Relaxed point defects in Ba2F2S (P-3m1)

Each is one defect in a periodic cell, named by the atoms that it adds and removes. Nearby atoms may have rearranged, and its site needn't be the most stable one. Unless it was free, the lattice is the bulk crystal's, which may come from another functional.

S in place of one Ba atom (Ba19F20S11, charge -4), loosely relaxed in r2SCAN:
50
Lattice="6.6536 -3.8415 7.339 8.8715 0 -7.339 4.4358 7.683 7.339" pbc="T T T"
F 10.881 -1.387 -2.777
Ba 11.026 1.334 -2.072
F 8.619 2.436 -2.15
Ba 13.225 -2.487 -1.933
Ba 6.505 1.201 -1.901
S 4.314 -0.1 -0.105
S 13.155 0.099 -0.081
S 8.78 -0.139 -0.039
S 11.089 3.825 0.036
Ba 8.801 2.524 1.719
Ba 6.525 -1.285 1.836
Ba 11.057 -1.279 1.806
Ba 13.294 2.549 1.812
Ba 11.093 6.426 1.792
Ba 4.244 2.555 1.9
F 6.686 1.224 2.698
F 11.006 1.257 2.703
F 8.834 5.089 2.701
F 13.179 5.105 2.736
F 8.785 -2.557 2.751
F 12.815 -2.825 2.893
F 3.569 0.35 3.191
F 15.449 3.033 3.218
S 17.335 -0.207 3.334
F 8.826 2.548 4.402
F 6.598 -1.358 4.479
F 11.003 -1.291 4.49
F 13.143 2.429 4.499
F 4.693 2.619 4.529
F 11.052 6.278 4.51
F 6.672 6.372 4.461
F 17.883 2.773 4.61
Ba 15.578 1.234 5.28
Ba 4.292 5.044 5.303
Ba 6.599 1.169 5.404
Ba 11.008 1.233 5.39
Ba 8.802 5.046 5.379
Ba 13.261 4.975 5.374
Ba 8.762 -2.606 5.467
S 8.901 0.002 7.068
S 6.627 3.76 7.203
S 13.195 0.017 7.332
S 11.02 3.813 7.282
S 15.5 3.818 7.272
S 4.446 7.531 7.27
Ba 13.317 2.578 9.135
Ba 8.799 2.423 9.241
Ba 6.635 6.211 9.223
F 11.234 1.422 10.011
F 8.903 5.05 10.057

S in place of one Ba atom (Ba19F20S11, charge +1, atomic moments summing to 0.6 μB), loosely relaxed in r2SCAN:
50
Lattice="6.6536 -3.8415 7.339 8.8715 0 -7.339 4.4358 7.683 7.339" pbc="T T T"
F 11.107 -1.271 -2.725
F 8.835 2.583 -2.555
Ba 13.244 -2.583 -1.96
Ba 10.968 1.351 -1.969
Ba 6.646 1.294 -1.89
S 4.385 -0.001 -0.051
S 8.898 -0.003 0.004
S 11.134 3.866 -0.008
S 15.486 -3.48 0.17
S 13.712 -0.213 0.215
S 15.539 -1.28 0.68
Ba 6.636 -1.275 1.828
Ba 8.883 2.572 1.815
Ba 11.061 -1.289 1.92
Ba 4.416 2.518 1.881
Ba 13.327 2.635 1.928
Ba 11.032 6.406 1.946
F 8.852 -2.557 2.738
F 6.641 1.3 2.723
F 11.126 1.295 2.73
F 8.841 5.112 2.772
F 13.307 5.177 2.764
F 12.834 -2.802 2.944
F 2.511 1.096 2.858
F 15.526 1.859 2.961
F 6.637 -1.273 4.54
F 8.871 2.509 4.527
F 10.957 -1.189 4.605
F 4.45 2.554 4.592
F 13.207 2.59 4.589
F 17.884 2.617 4.604
F 11.094 6.329 4.603
F 6.591 6.413 4.552
Ba 6.66 1.331 5.343
Ba 8.883 -2.595 5.361
Ba 11.104 1.322 5.414
Ba 4.44 5.065 5.418
Ba 15.51 1.277 5.456
Ba 8.862 5.12 5.452
Ba 13.301 5.13 5.477
S 13.236 0.02 7.335
S 6.64 3.836 7.286
S 11.053 3.812 7.334
S 15.533 3.852 7.333
S 8.566 -0.144 7.464
Ba 13.28 2.549 9.188
Ba 8.856 2.583 9.254
Ba 6.662 6.41 9.251
F 11.041 1.223 10.098
F 8.841 5.131 10.09

S in place of one Ba atom (Ba19F20S11, charge -1, atomic moments summing to 0.6 μB), loosely relaxed in r2SCAN:
50
Lattice="6.6536 -3.8415 7.339 8.8715 0 -7.339 4.4358 7.683 7.339" pbc="T T T"
F 11.096 -1.32 -2.739
F 8.821 2.587 -2.562
Ba 10.98 1.333 -1.998
Ba 13.347 -2.602 -1.883
Ba 6.644 1.296 -1.886
S 4.425 -0.013 -0.027
S 8.897 -0.011 0.015
S 13.149 0.079 0.004
S 11.125 3.819 0.004
S 14.912 -0.895 0.467
Ba 6.629 -1.267 1.847
Ba 8.883 2.57 1.845
Ba 4.413 2.558 1.876
Ba 13.319 2.615 1.948
Ba 11.115 6.424 1.895
Ba 11.027 -1.31 1.974
F 8.831 -2.553 2.817
F 6.672 1.297 2.76
F 11.098 1.286 2.777
F 8.881 5.116 2.772
F 13.312 5.123 2.809
F 2.587 1.046 2.865
F 12.835 -2.814 2.95
F 15.517 1.832 2.96
F 6.639 -1.277 4.475
F 8.873 2.563 4.528
F 11.021 -1.228 4.619
F 4.462 2.545 4.577
F 13.253 2.589 4.613
F 17.822 2.56 4.592
F 11.133 6.338 4.598
F 6.675 6.402 4.551
Ba 6.688 1.258 5.43
Ba 4.459 5.078 5.449
Ba 8.882 5.133 5.447
Ba 8.814 -2.545 5.523
Ba 11.098 1.303 5.463
Ba 15.534 1.276 5.459
Ba 13.331 5.124 5.487
S 8.938 0.056 7.306
S 6.672 3.79 7.302
S 15.545 3.857 7.346
S 4.445 7.551 7.312
S 13.296 0.032 7.364
S 11.088 3.847 7.357
Ba 8.868 2.526 9.238
Ba 13.319 2.57 9.23
Ba 6.654 6.385 9.229
F 11.112 1.273 10.12
F 8.877 5.104 10.119

S in place of one Ba atom (Ba19F20S11, charge -3, atomic moments summing to 0.6 μB), relaxed in r2SCAN:
50
Lattice="6.6536 -3.8415 7.339 8.8715 0 -7.339 4.4358 7.683 7.339" pbc="T T T"
F 11.158 -1.368 -2.79
F 8.992 2.465 -2.303
Ba 6.639 1.33 -2.108
Ba 13.377 -2.663 -1.927
Ba 11.151 1.231 -1.931
S 8.878 -0.082 -0.051
S 4.489 -0.011 -0.079
S 13.286 -0.033 -0.104
S 11.163 3.867 -0.05
Ba 8.859 2.553 1.72
Ba 6.669 -1.252 1.817
Ba 4.419 2.566 1.813
Ba 11.113 6.426 1.815
Ba 11.129 -1.313 1.906
Ba 13.356 2.504 1.878
S 14.058 -0.473 2.726
F 6.673 1.285 2.74
F 10.966 1.337 2.693
F 8.904 5.039 2.682
F 13.296 5.147 2.714
F 8.783 -2.551 2.777
F 2.725 0.944 2.884
F 11.785 -3.498 3.235
F 15.583 2.978 3.189
F 8.867 2.597 4.447
F 6.679 -1.3 4.505
F 17.924 2.44 4.506
F 4.525 2.555 4.525
F 11.275 6.318 4.514
F 6.721 6.384 4.494
F 10.948 -1.183 4.588
F 13.172 2.608 4.563
Ba 15.496 1.235 5.215
Ba 8.976 5.187 5.329
Ba 6.704 1.218 5.447
Ba 11.089 1.293 5.368
Ba 4.527 5.071 5.415
Ba 13.411 5.072 5.381
Ba 8.874 -2.567 5.481
S 6.764 3.808 7.19
S 15.584 3.788 7.214
S 13.289 0.038 7.276
S 8.947 0.058 7.272
S 11.119 3.863 7.31
S 4.489 7.535 7.256
Ba 8.905 2.545 9.171
Ba 13.424 2.61 9.177
Ba 6.685 6.298 9.198
F 11.188 1.286 10.064
F 8.983 5.12 10.072

Ba in place of one F atom (Ba21F19S10, charge +1, atomic moments summing to 0.8 μB), loosely relaxed in r2SCAN:
50
Lattice="6.6536 -3.8415 7.339 8.8715 0 -7.339 4.4358 7.683 7.339" pbc="T T T"
F 11.211 -1.463 -2.772
Ba 8.84 2.644 -2.188
Ba 13.44 -2.536 -1.908
Ba 11.56 1.011 -1.916
Ba 6.138 0.972 -1.844
S 8.862 0.209 -0.123
S 10.965 3.799 -0.141
S 13.484 -0.054 0.032
S 4.256 -0.121 0.079
Ba 15.656 -1.41 1.705
Ba 6.657 -1.265 1.843
Ba 11.1 -1.149 1.916
Ba 13.276 2.532 1.889
Ba 4.456 2.555 1.863
Ba 8.863 2.614 1.891
Ba 11.086 6.438 1.892
F 8.867 -2.534 2.741
F 6.689 1.285 2.717
F 8.823 5.147 2.736
F 13.204 5.075 2.741
F 2.369 1.173 2.764
F 11.065 1.367 2.77
F 13.315 -2.39 2.916
F 15.031 0.821 3.147
F 6.696 -1.269 4.515
F 4.661 2.492 4.516
F 17.84 2.702 4.467
F 10.899 6.271 4.531
F 6.623 6.374 4.516
F 10.953 -1.257 4.555
F 8.915 2.552 4.552
F 13.277 2.779 4.563
Ba 8.804 -2.618 5.421
Ba 6.79 1.25 5.436
Ba 11.147 1.323 5.431
Ba 4.38 5.023 5.384
Ba 13.243 5.326 5.423
Ba 15.572 1.966 5.501
Ba 8.751 5.027 5.466
S 13.442 -0.02 7.093
S 8.945 -0.027 7.302
S 11.096 3.867 7.314
S 4.423 7.577 7.29
S 6.624 3.732 7.388
S 15.552 4.104 7.458
Ba 8.972 2.542 9.163
Ba 13.326 2.617 9.185
Ba 6.584 6.3 9.255
F 11.188 1.269 10.032
F 8.925 5.11 10.084

Ba in place of one F atom (Ba21F19S10, charge +3), relaxed in r2SCAN:
50
Lattice="6.6536 -3.8415 7.339 8.8715 0 -7.339 4.4358 7.683 7.339" pbc="T T T"
F 10.776 1.612 -4.071
F 11.135 -1.388 -2.747
Ba 8.826 2.603 -2.4
Ba 13.396 -2.574 -1.899
Ba 6.052 0.985 -1.652
Ba 11.616 0.974 -1.686
S 10.952 3.762 -0.251
S 8.839 0.234 -0.245
S 13.27 7.518 -0.034
S 4.133 -0.081 0.217
S 13.489 -0.075 0.167
Ba 15.727 -1.417 1.472
Ba 6.601 -1.289 1.891
Ba 13.309 2.536 1.922
Ba 4.471 2.587 1.906
Ba 8.852 2.626 1.866
Ba 11.067 6.412 1.928
Ba 11.019 -1.11 1.953
F 8.836 -2.502 2.744
F 6.683 1.289 2.7
F 11.068 1.399 2.743
F 8.836 5.147 2.729
F 13.152 5.07 2.803
F 13.814 -2.386 3.244
F 15.51 0.759 3.214
F 10.984 -1.299 4.546
F 4.583 2.471 4.541
F 8.904 2.57 4.533
F 17.81 2.615 4.52
F 6.655 6.39 4.53
F 6.639 -1.265 4.567
F 13.359 2.708 4.558
F 10.927 6.357 4.582
Ba 8.774 -2.615 5.405
Ba 6.801 1.274 5.419
Ba 11.142 1.343 5.419
Ba 4.455 5.044 5.413
Ba 8.768 5.024 5.477
Ba 13.206 5.237 5.478
Ba 15.571 1.961 5.664
S 13.464 -0.044 7.061
S 9.019 -0.009 7.265
S 11.083 3.868 7.337
S 6.618 3.729 7.404
S 15.56 4.151 7.527
Ba 8.938 2.526 9.196
Ba 13.295 2.615 9.219
Ba 6.54 6.21 9.289
F 11.149 1.252 10.077
F 8.879 5.083 10.121

Ba in place of one F atom (Ba21F19S10, charge -1), loosely relaxed in r2SCAN:
50
Lattice="6.6536 -3.8415 7.339 8.8715 0 -7.339 4.4358 7.683 7.339" pbc="T T T"
F 11.228 -1.46 -2.761
Ba 11.528 1.049 -1.924
Ba 6.218 1.06 -1.944
Ba 13.415 -2.544 -1.825
Ba 8.88 2.579 -1.826
S 8.844 0.098 0.012
S 6.709 3.841 -0.014
S 11.047 3.813 -0.02
S 4.322 -0.092 0.057
S 13.465 -0.061 0.103
S 13.297 7.646 0.061
Ba 6.647 -1.279 1.873
Ba 11.086 -1.194 1.93
Ba 13.277 2.539 1.908
Ba 4.468 2.57 1.9
Ba 11.065 6.39 1.882
Ba 15.578 -1.325 2.044
Ba 8.851 2.587 1.965
F 15.545 1.514 2.737
F 13.087 -2.677 2.756
F 8.827 -2.562 2.796
F 2.441 1.145 2.754
F 6.693 1.249 2.808
F 11.031 1.344 2.793
F 8.803 5.123 2.798
F 13.243 5.091 2.754
F 4.698 2.526 4.548
F 17.877 2.728 4.53
F 10.903 6.249 4.531
F 6.68 -1.274 4.559
F 10.838 -1.281 4.566
F 8.918 2.526 4.606
F 13.201 2.808 4.557
F 6.612 6.378 4.558
Ba 15.511 1.828 5.37
Ba 4.359 5.043 5.439
Ba 13.252 5.338 5.429
Ba 8.779 -2.62 5.506
Ba 6.78 1.235 5.525
Ba 11.2 1.247 5.455
Ba 8.779 5.043 5.495
S 11.099 3.861 7.325
S 8.917 -0.052 7.383
S 6.618 3.802 7.352
S 15.5 4.017 7.388
Ba 8.922 2.538 9.217
Ba 13.312 2.6 9.209
Ba 6.597 6.331 9.275
F 11.16 1.292 10.095
F 8.917 5.125 10.131

Ba in place of one F atom (Ba21F19S10, charge -3), loosely relaxed in r2SCAN:
50
Lattice="6.6536 -3.8415 7.339 8.8715 0 -7.339 4.4358 7.683 7.339" pbc="T T T"
F 11.159 -1.475 -2.663
Ba 13.41 -2.51 -1.961
Ba 6.116 1.043 -2.024
Ba 11.601 1.044 -2.025
Ba 8.85 2.604 -1.894
S 4.206 -0.092 0.008
S 13.462 -0.041 0.037
S 8.839 0.122 -0.036
S 6.713 3.849 -0.032
S 11.051 3.823 -0.042
Ba 15.614 -1.398 1.701
Ba 6.508 -1.167 1.87
Ba 4.459 2.513 1.94
Ba 8.913 2.588 1.908
Ba 13.334 2.559 1.949
Ba 11.004 6.47 1.949
Ba 11.076 -1.234 1.975
F 8.682 -2.446 2.706
F 13.115 5.101 2.726
F 6.795 1.342 2.753
F 11.054 1.352 2.765
F 8.809 5.03 2.767
F 15.539 3.46 3.211
F 11.249 -3.635 3.344
F 4.151 0.133 3.305
F 6.732 -1.29 4.537
F 4.779 2.608 4.548
F 6.567 6.315 4.524
F 10.78 -1.147 4.588
F 8.941 2.533 4.559
F 13.124 2.823 4.61
F 10.934 6.178 4.598
Ba 15.53 1.902 5.274
Ba 8.816 -2.676 5.361
Ba 6.775 1.208 5.419
Ba 4.351 5.026 5.391
Ba 8.762 5.058 5.445
Ba 13.259 5.333 5.399
Ba 11.201 1.286 5.454
S 8.956 -0.07 7.272
S 6.634 3.727 7.268
S 15.577 4.061 7.334
S 4.443 7.568 7.294
S 11.08 3.884 7.362
Ba 13.419 2.7 9.23
Ba 8.893 2.491 9.252
Ba 6.659 6.138 9.38
F 11.23 1.309 10.032
F 9.04 5.001 10.072
F 9.09 2.727 11.898

Ba in place of one F atom (Ba21F19S10, charge +2, atomic moments summing to 0.4 μB), loosely relaxed in r2SCAN:
50
Lattice="6.6536 -3.8415 7.339 8.8715 0 -7.339 4.4358 7.683 7.339" pbc="T T T"
F 11.204 -1.503 -2.779
Ba 8.848 2.617 -2.277
Ba 13.439 -2.589 -1.925
Ba 11.555 0.916 -1.856
Ba 6.136 0.963 -1.799
S 10.953 3.763 -0.287
S 8.851 0.206 -0.126
S 4.226 -0.105 0.098
S 13.491 -0.069 0.06
Ba 15.64 -1.461 1.615
Ba 4.481 2.562 1.846
Ba 6.651 -1.269 1.851
Ba 8.859 2.622 1.875
Ba 13.274 2.553 1.855
Ba 11.071 6.469 1.909
Ba 11.081 -1.132 1.951
F 8.856 -2.527 2.748
F 6.688 1.3 2.71
F 13.172 5.07 2.726
F 8.835 5.151 2.711
F 11.071 1.401 2.754
F 2.282 1.422 2.904
F 13.341 -2.343 2.966
F 15.428 0.727 3.218
F 6.666 -1.262 4.523
F 4.575 2.487 4.518
F 8.898 2.553 4.537
F 17.823 2.602 4.471
F 13.306 2.74 4.511
F 10.891 6.283 4.539
F 6.644 6.387 4.508
F 10.963 -1.266 4.581
Ba 8.794 -2.6 5.412
Ba 6.773 1.265 5.424
Ba 11.125 1.329 5.425
Ba 4.456 5.038 5.39
Ba 13.224 5.311 5.415
Ba 8.757 5.022 5.46
Ba 15.541 2.007 5.577
S 13.462 -0.038 7.043
S 8.936 -0.023 7.308
S 11.099 3.868 7.305
S 4.417 7.541 7.275
S 6.621 3.753 7.394
S 15.541 4.149 7.488
Ba 8.953 2.552 9.154
Ba 13.311 2.62 9.189
Ba 6.568 6.313 9.27
F 11.153 1.25 10.047
F 8.912 5.101 10.086

Ba in place of one F atom (Ba21F19S10, charge -2, atomic moments summing to 0.3 μB), loosely relaxed in r2SCAN:
50
Lattice="6.6536 -3.8415 7.339 8.8715 0 -7.339 4.4358 7.683 7.339" pbc="T T T"
F 11.132 -1.459 -2.667
Ba 13.406 -2.511 -1.956
Ba 6.064 1.019 -1.996
Ba 11.651 1.017 -2.036
Ba 8.862 2.586 -1.91
S 8.849 0.126 -0.074
S 6.741 3.837 -0.071
S 11.017 3.827 -0.068
S 4.19 -0.086 0.017
S 13.467 -0.011 0.081
Ba 15.639 -1.407 1.681
Ba 6.499 -1.169 1.876
Ba 4.482 2.514 1.938
Ba 8.924 2.569 1.921
Ba 13.321 2.6 1.927
Ba 10.977 6.482 1.945
Ba 11.066 -1.26 1.98
F 8.683 -2.426 2.695
F 6.804 1.341 2.749
F 13.106 5.139 2.743
F 11.077 1.329 2.772
F 8.811 5.015 2.753
F 15.53 3.472 3.214
F 4.162 0.122 3.308
F 11.169 -3.68 3.4
F 6.721 -1.286 4.547
F 6.552 6.316 4.526
F 10.835 -1.14 4.608
F 8.946 2.541 4.561
F 4.774 2.605 4.558
F 13.126 2.78 4.585
F 10.967 6.228 4.604
Ba 8.813 -2.673 5.349
Ba 15.536 1.938 5.268
Ba 6.793 1.219 5.422
Ba 4.371 5.039 5.39
Ba 8.759 5.071 5.429
Ba 13.254 5.282 5.416
Ba 11.172 1.309 5.475
S 8.963 -0.071 7.278
S 6.636 3.733 7.265
S 15.568 4.057 7.334
S 4.44 7.567 7.309
S 11.08 3.89 7.356
Ba 8.9 2.505 9.238
Ba 13.412 2.697 9.237
Ba 6.668 6.122 9.368
F 11.23 1.293 10.023
F 9.037 4.998 10.077
F 9.094 2.724 11.893

Ba in place of one S atom (Ba21F20S9, charge +2), loosely relaxed in r2SCAN:
50
Lattice="6.6536 -3.8415 7.339 8.8715 0 -7.339 4.4358 7.683 7.339" pbc="T T T"
F 11.007 -1.258 -2.751
F 8.888 2.573 -2.777
Ba 6.713 1.287 -1.884
Ba 11.058 1.29 -1.863
Ba 13.094 -2.415 -1.68
S 4.444 0.009 0.046
S 8.927 0.019 0.019
S 6.666 3.794 0.014
S 13.292 0.053 0.077
S 11.04 3.821 0.082
Ba 6.693 -1.064 1.772
Ba 15.512 -1.318 1.9
Ba 4.442 2.594 1.947
Ba 11.123 6.401 1.932
Ba 11.079 -1.268 1.953
Ba 8.889 2.548 1.955
Ba 13.262 2.556 1.979
F 13.323 -2.58 2.776
F 15.455 1.223 2.809
F 2.204 1.264 2.768
F 6.649 1.344 2.832
F 8.946 5.103 2.829
F 13.313 5.152 2.808
F 8.811 -2.593 2.906
F 11.074 1.278 2.858
F 6.668 -1.336 4.548
F 17.78 2.595 4.543
F 6.627 6.414 4.523
F 11.183 -1.225 4.609
F 4.445 2.473 4.602
F 13.315 2.579 4.645
F 11.074 6.386 4.614
F 8.874 2.562 4.652
Ba 6.66 1.232 5.484
Ba 11.112 1.328 5.525
Ba 15.54 1.274 5.474
Ba 8.861 5.115 5.504
Ba 13.259 5.123 5.509
Ba 9.11 -2.446 5.631
Ba 4.4 4.871 5.66
S 8.877 -0.006 7.384
S 6.633 3.827 7.385
S 15.527 3.844 7.39
S 11.071 3.846 7.539
Ba 13.492 2.425 9.105
Ba 8.672 2.457 9.132
Ba 6.665 6.401 9.265
F 11.07 1.349 10.249
F 8.931 5.096 10.239
Ba 11.097 3.84 11.156

Ba in place of one S atom (Ba21F20S9, charge +4), relaxed in r2SCAN:
50
Lattice="6.6536 -3.8415 7.339 8.8715 0 -7.339 4.4358 7.683 7.339" pbc="T T T"
F 8.832 2.643 -2.967
F 11.166 -1.347 -2.578
Ba 6.693 1.301 -2.145
Ba 10.941 1.264 -2.021
Ba 13.245 -2.51 -1.488
S 8.791 0.044 -0.173
S 4.212 -0.073 -0.065
S 13.306 0.215 -0.101
S 10.962 3.777 -0.143
Ba 6.732 -1.25 1.569
Ba 11.085 -1.169 1.666
Ba 4.405 2.506 1.658
Ba 10.806 6.32 1.732
Ba 15.516 -0.992 1.752
Ba 8.747 2.553 1.772
Ba 13.214 2.682 1.764
F 13.445 -2.605 2.328
F 1.836 0.798 2.352
F 13.521 5.611 2.36
F 8.812 -2.434 2.646
F 11.019 1.367 2.617
F 8.623 5.187 2.684
F 6.566 1.097 2.78
F 15.667 1.482 2.782
F 11.26 -1.179 4.297
F 4.304 2.367 4.302
F 13.278 2.703 4.384
F 10.971 6.422 4.374
F 8.784 2.629 4.455
F 6.141 6.663 4.902
Ba 9.138 -2.285 5.175
Ba 4.237 4.76 5.203
Ba 11.091 1.401 5.266
Ba 8.785 5.165 5.307
Ba 13.208 5.199 5.296
Ba 6.627 1.442 5.406
Ba 15.303 1.271 5.458
F 6.843 -2.269 6.546
F 18.661 2.912 6.557
S 8.904 0.089 7.148
S 13.179 -0.008 7.228
S 10.991 3.931 7.156
S 15.316 3.844 7.265
S 6.557 4.054 7.276
Ba 5.421 7.097 7.531
Ba 8.911 2.538 8.913
Ba 13.114 2.61 9.124
Ba 7.364 5.977 9.731
F 10.896 1.232 10.002
F 9.426 4.798 10.59

Ba in place of one S atom (Ba21F20S9, charge -2), loosely relaxed in r2SCAN:
50
Lattice="6.6536 -3.8415 7.339 8.8715 0 -7.339 4.4358 7.683 7.339" pbc="T T T"
F 11.106 -1.295 -2.802
F 8.862 2.561 -2.78
Ba 13.312 -2.555 -1.89
Ba 6.647 1.271 -1.9
Ba 11.1 1.288 -1.903
S 4.457 0.005 -0.025
S 8.87 0.001 -0.021
S 13.288 0.017 -0.03
S 11.081 3.821 -0.017
Ba 15.525 -1.287 1.848
Ba 11.111 6.404 1.843
Ba 6.635 -1.28 1.852
Ba 11.095 -1.288 1.855
Ba 13.318 2.548 1.857
Ba 4.421 2.566 1.856
Ba 8.884 2.574 1.854
F 8.87 -2.547 2.728
F 6.667 1.328 2.736
F 11.074 1.284 2.766
F 15.497 1.255 2.775
F 8.907 5.104 2.761
F 13.185 -2.492 2.864
F 2.332 1.331 2.854
F 13.304 4.976 2.868
F 6.658 -1.136 4.426
F 17.633 2.509 4.442
F 6.778 6.335 4.429
F 11.054 -1.265 4.53
F 4.468 2.589 4.518
F 8.889 2.558 4.528
F 13.293 2.511 4.558
F 11.094 6.386 4.561
Ba 8.851 -2.562 5.447
Ba 6.647 1.291 5.438
Ba 11.076 1.265 5.44
Ba 15.541 1.274 5.437
Ba 4.437 5.13 5.445
Ba 8.869 5.129 5.438
Ba 13.325 5.118 5.442
S 8.885 0.017 7.313
S 13.305 0 7.314
S 6.669 3.825 7.321
S 11.099 3.836 7.312
S 15.503 3.838 7.318
Ba 4.444 7.663 7.327
Ba 8.862 2.553 9.197
Ba 13.317 2.567 9.193
Ba 6.65 6.398 9.184
F 11.101 1.279 10.073
F 8.855 5.135 10.096

Ba in place of one S atom (Ba21F20S9, charge -4), relaxed in r2SCAN:
50
Lattice="6.6536 -3.8415 7.339 8.8715 0 -7.339 4.4358 7.683 7.339" pbc="T T T"
F 11.052 -1.259 -2.774
F 8.875 2.603 -2.761
Ba 13.293 -2.545 -1.912
Ba 6.671 1.278 -1.867
Ba 11.091 1.287 -1.872
Ba 0.009 -0.004 0.004
S 4.479 -0.016 -0.01
S 8.898 0 0.017
S 13.305 0.04 -0.017
S 6.659 3.842 -0.004
S 11.073 3.829 0.003
Ba 6.66 -1.301 1.866
Ba 11.127 -1.276 1.868
Ba 15.538 -1.282 1.885
Ba 4.437 2.54 1.869
Ba 8.88 2.573 1.874
Ba 13.318 2.563 1.882
Ba 11.078 6.406 1.906
F 8.915 -2.523 2.734
F 6.681 1.324 2.756
F 11.066 1.283 2.791
F 15.49 1.272 2.801
F 8.856 5.073 2.8
F 13.171 -2.494 2.912
F 2.349 1.352 2.898
F 13.266 4.968 2.91
F 6.706 -1.126 4.422
F 17.618 2.495 4.434
F 6.795 6.328 4.422
F 11.115 -1.232 4.532
F 4.479 2.57 4.532
F 8.904 2.56 4.542
F 13.289 2.519 4.577
F 11.056 6.364 4.599
Ba 8.892 -2.562 5.426
Ba 4.431 5.125 5.446
Ba 6.652 1.278 5.45
Ba 11.09 1.269 5.458
Ba 15.534 1.303 5.464
Ba 8.845 5.119 5.464
Ba 13.311 5.143 5.466
S 8.897 0.015 7.331
S 6.668 3.803 7.349
S 11.073 3.842 7.317
S 15.492 3.855 7.342
Ba 8.878 2.556 9.205
Ba 13.299 2.563 9.201
Ba 6.674 6.389 9.242
F 11.094 1.24 10.093
F 8.916 5.103 10.104

Ba in place of one S atom (Ba21F20S9, charge +3, atomic moments summing to 0.2 μB), relaxed in r2SCAN:
50
Lattice="6.6536 -3.8415 7.339 8.8715 0 -7.339 4.4358 7.683 7.339" pbc="T T T"
F 8.897 2.583 -2.76
F 11.037 -1.274 -2.725
Ba 6.721 1.289 -1.885
Ba 11.063 1.294 -1.851
Ba 13.103 -2.407 -1.708
S 4.411 0.014 0.043
S 8.932 0.025 0.025
S 6.679 3.78 0.025
S 13.321 0.027 0.07
S 11.072 3.871 0.072
Ba 6.696 -0.973 1.739
Ba 11.103 -1.256 1.942
Ba 4.422 2.593 1.924
Ba 15.499 -1.277 1.953
Ba 8.917 2.55 1.965
Ba 13.24 2.564 1.988
Ba 11.091 6.363 2.003
F 13.358 -2.611 2.764
F 2.16 1.235 2.756
F 15.435 1.219 2.836
F 6.646 1.372 2.836
F 13.328 5.192 2.81
F 8.839 -2.574 2.866
F 11.08 1.276 2.874
F 8.951 5.099 2.88
F 6.666 -1.424 4.565
F 11.18 -1.234 4.604
F 4.427 2.49 4.584
F 17.864 2.64 4.566
F 6.519 6.462 4.566
F 8.881 2.561 4.674
F 13.309 2.598 4.665
F 11.073 6.364 4.656
Ba 6.649 1.239 5.478
Ba 11.116 1.322 5.538
Ba 15.536 1.273 5.494
Ba 8.861 5.103 5.547
Ba 13.272 5.122 5.535
Ba 9.126 -2.441 5.559
Ba 4.398 4.856 5.596
S 8.833 -0.05 7.373
S 15.586 3.835 7.401
S 6.595 3.852 7.386
S 11.07 3.847 7.63
Ba 8.6 2.408 9.1
Ba 13.552 2.382 9.091
Ba 6.71 6.371 9.313
F 11.057 1.321 10.211
F 8.883 5.113 10.236
Ba 11.084 3.848 10.865

Ba in place of one S atom (Ba21F20S9, charge -1, atomic moments summing to 0.5 μB), loosely relaxed in r2SCAN:
50
Lattice="6.6536 -3.8415 7.339 8.8715 0 -7.339 4.4358 7.683 7.339" pbc="T T T"
F 11.111 -1.309 -2.788
F 8.864 2.573 -2.766
Ba 13.295 -2.56 -1.932
Ba 6.659 1.271 -1.903
Ba 11.097 1.286 -1.891
S 4.437 -0.002 -0.035
S 8.87 0.005 -0.026
S 13.309 0.013 -0.03
S 11.093 3.839 -0.006
Ba 11.104 -1.268 1.834
Ba 4.427 2.554 1.84
Ba 6.649 -1.28 1.855
Ba 15.54 -1.259 1.904
Ba 13.319 2.547 1.861
Ba 8.872 2.56 1.858
Ba 11.057 6.376 1.912
F 8.892 -2.538 2.718
F 6.658 1.309 2.735
F 13.2 -2.524 2.824
F 11.077 1.291 2.763
F 15.51 1.256 2.78
F 13.282 5.01 2.827
F 8.897 5.108 2.777
F 2.332 1.33 2.86
F 17.634 2.505 4.436
F 11.068 -1.266 4.513
F 6.687 -1.169 4.466
F 4.453 2.582 4.511
F 8.885 2.552 4.531
F 6.762 6.365 4.469
F 13.302 2.531 4.558
F 11.07 6.377 4.574
Ba 8.91 -2.534 5.379
Ba 6.645 1.294 5.433
Ba 11.089 1.28 5.436
Ba 4.426 5.095 5.389
Ba 13.312 5.12 5.437
Ba 15.534 1.285 5.452
Ba 8.859 5.109 5.458
S 8.867 0 7.303
S 13.308 0 7.316
S 6.651 3.823 7.322
S 11.095 3.833 7.319
S 15.526 3.843 7.327
Ba 8.865 2.554 9.184
Ba 13.302 2.568 9.197
Ba 6.682 6.392 9.236
F 11.098 1.266 10.059
F 8.864 5.142 10.095
Ba 11.062 3.856 14.644

Ba in place of one S atom (Ba21F20S9, charge -3, atomic moments summing to 0.2 μB), loosely relaxed in r2SCAN:
50
Lattice="6.6536 -3.8415 7.339 8.8715 0 -7.339 4.4358 7.683 7.339" pbc="T T T"
F 11.177 -1.318 -2.771
F 8.86 2.651 -2.75
Ba 13.354 -2.576 -1.897
Ba 6.685 1.245 -1.902
Ba 11.061 1.271 -1.905
Ba 0.014 0.004 0.007
S 4.463 -0.021 -0.013
S 8.872 0.005 0.026
S 13.304 0.017 -0.026
S 6.658 3.842 -0.002
S 11.091 3.818 -0.009
Ba 6.634 -1.326 1.893
Ba 11.101 -1.264 1.855
Ba 15.529 -1.316 1.887
Ba 4.446 2.537 1.85
Ba 13.324 2.532 1.862
Ba 8.883 2.585 1.868
Ba 11.131 6.414 1.882
F 8.95 -2.512 2.746
F 6.678 1.331 2.767
F 11.081 1.296 2.789
F 15.505 1.265 2.799
F 8.891 5.101 2.794
F 13.155 -2.467 2.865
F 2.374 1.361 2.86
F 13.311 4.918 2.871
F 11.08 -1.259 4.539
F 6.656 -1.078 4.459
F 8.888 2.545 4.545
F 17.596 2.484 4.47
F 4.466 2.575 4.532
F 6.813 6.308 4.467
F 13.292 2.511 4.566
F 11.017 6.352 4.585
Ba 8.839 -2.571 5.449
Ba 4.438 5.155 5.443
Ba 13.337 5.171 5.437
Ba 6.646 1.308 5.471
Ba 11.086 1.257 5.465
Ba 15.525 1.306 5.482
Ba 8.869 5.106 5.478
S 8.878 0.022 7.344
S 11.101 3.836 7.31
S 15.507 3.865 7.347
S 6.664 3.825 7.361
Ba 8.907 2.571 9.235
Ba 13.288 2.596 9.234
Ba 6.615 6.418 9.23
F 11.111 1.194 10.078
F 8.797 5.159 10.102
